Relaxed structures: Fm-3m ScSe(100) on Pm-3m NdHg(110)

4 cells of ScSe(100) on 3 of NdHg(110), with [001] along [1-10]; the film is strained by +4.5% and −1.5% in the plane and −0.2% along its normal. The learned potential PET-MAD placed the film on the substrate, for up to three pairs of terminations. DFT then relaxed up to 6 Å on each side of the interface, with the rest of the substrate held and the rest of the film rigid, and the same atoms of each slab alone.

The interface (15 Hg, 15 Nd, 20 Sc and 20 Se atoms), relaxed in r2SCAN+rVV10:
70
Lattice="0 5.3741 0 -11.4001 0 0 0 0 38.4" pbc="T T F"
Nd -7.604 5.356 6.64
Nd -3.804 5.356 6.64
Nd -0.004 5.356 6.64
Hg -9.504 2.67 6.884
Hg -5.704 2.67 6.884
Hg -1.904 2.67 6.884
Hg -9.491 5.372 9.336
Hg -5.691 5.372 9.336
Hg -1.891 5.372 9.336
Nd -7.599 2.682 9.62
Nd -3.799 2.682 9.62
Nd 0.001 2.682 9.62
Nd -7.6 0 12.345
Nd -3.8 0 12.345
Nd 0 0 12.345
Hg -9.5 2.687 12.345
Hg -5.7 2.687 12.345
Hg -1.9 2.687 12.345
Hg -1.887 0.006 15.011
Hg -9.509 0.087 15.001
Nd -3.807 2.676 15.015
Nd -0.014 2.737 15.002
Nd -7.594 2.752 15.018
Hg -5.721 0.024 15.064
Hg -9.522 2.706 17.571
Hg -1.872 2.793 17.609
Hg -5.718 2.756 17.664
Nd -3.808 5.259 17.723
Nd -11.381 0.092 17.8
Nd -7.658 0.15 17.795
Se -9.745 4.356 20.371
Se -6.956 1.377 20.537
Se -1.161 1.368 20.459
Sc -4.179 1.685 20.622
Se -3.989 4.347 20.567
Sc -9.732 1.682 20.654
Sc -6.699 4.041 20.669
Sc -1.258 4.035 20.676
Sc -6.963 1.481 23.234
Sc -1.106 1.467 23.195
Sc -4.016 4.224 23.241
Sc -9.791 4.253 23.159
Se -4.038 1.532 23.295
Se -9.739 1.557 23.305
Se -6.902 4.177 23.312
Se -1.196 4.164 23.316
Sc -9.747 1.518 25.997
Se -6.897 1.518 25.997
Sc -4.047 1.518 25.997
Se -1.196 1.518 25.997
Se -9.747 4.205 25.997
Sc -6.897 4.205 25.997
Se -4.047 4.205 25.997
Sc -1.196 4.205 25.997
Se -9.748 1.509 28.639
Se -4.048 1.509 28.639
Se -6.898 4.196 28.639
Se -1.198 4.196 28.639
Sc -6.897 1.508 28.773
Sc -1.197 1.508 28.773
Sc -9.747 4.196 28.773
Sc -4.047 4.196 28.773
Sc -9.749 1.514 31.198
Sc -4.049 1.514 31.198
Sc -6.899 4.201 31.198
Sc -1.199 4.201 31.198
Se -6.898 1.512 31.546
Se -1.198 1.512 31.546
Se -9.748 4.199 31.546
Se -4.048 4.199 31.546

The strained slab of Fm-3m ScSe(100) alone (20 Sc and 20 Se atoms), relaxed in r2SCAN+rVV10:
40
Lattice="0 5.3741 0 -11.4001 0 0 0 0 25.6" pbc="T T F"
Se -6.905 1.558 7.184
Se -1.205 1.558 7.184
Se -9.755 4.245 7.184
Se -4.055 4.245 7.184
Sc -9.755 1.558 7.578
Sc -4.055 1.558 7.578
Sc -6.905 4.245 7.578
Sc -1.205 4.245 7.578
Sc -6.904 1.557 9.977
Sc -1.204 1.557 9.977
Sc -9.754 4.244 9.977
Sc -4.053 4.244 9.977
Se -9.753 1.557 10.154
Se -4.053 1.557 10.154
Se -6.903 4.244 10.154
Se -1.203 4.244 10.154
Sc -9.751 1.562 12.804
Se -6.901 1.562 12.804
Sc -4.051 1.562 12.804
Se -1.2 1.562 12.804
Se -9.751 4.249 12.804
Sc -6.901 4.249 12.804
Se -4.051 4.249 12.804
Sc -1.2 4.249 12.804
Se -9.752 1.553 15.446
Se -4.052 1.553 15.446
Se -6.902 4.24 15.446
Se -1.202 4.24 15.446
Sc -6.901 1.553 15.58
Sc -1.201 1.553 15.58
Sc -9.751 4.24 15.58
Sc -4.051 4.24 15.58
Sc -9.753 1.559 18.005
Sc -4.053 1.559 18.005
Sc -6.903 4.245 18.005
Sc -1.203 4.245 18.005
Se -6.902 1.557 18.353
Se -1.202 1.557 18.353
Se -9.752 4.244 18.353
Se -4.052 4.244 18.353
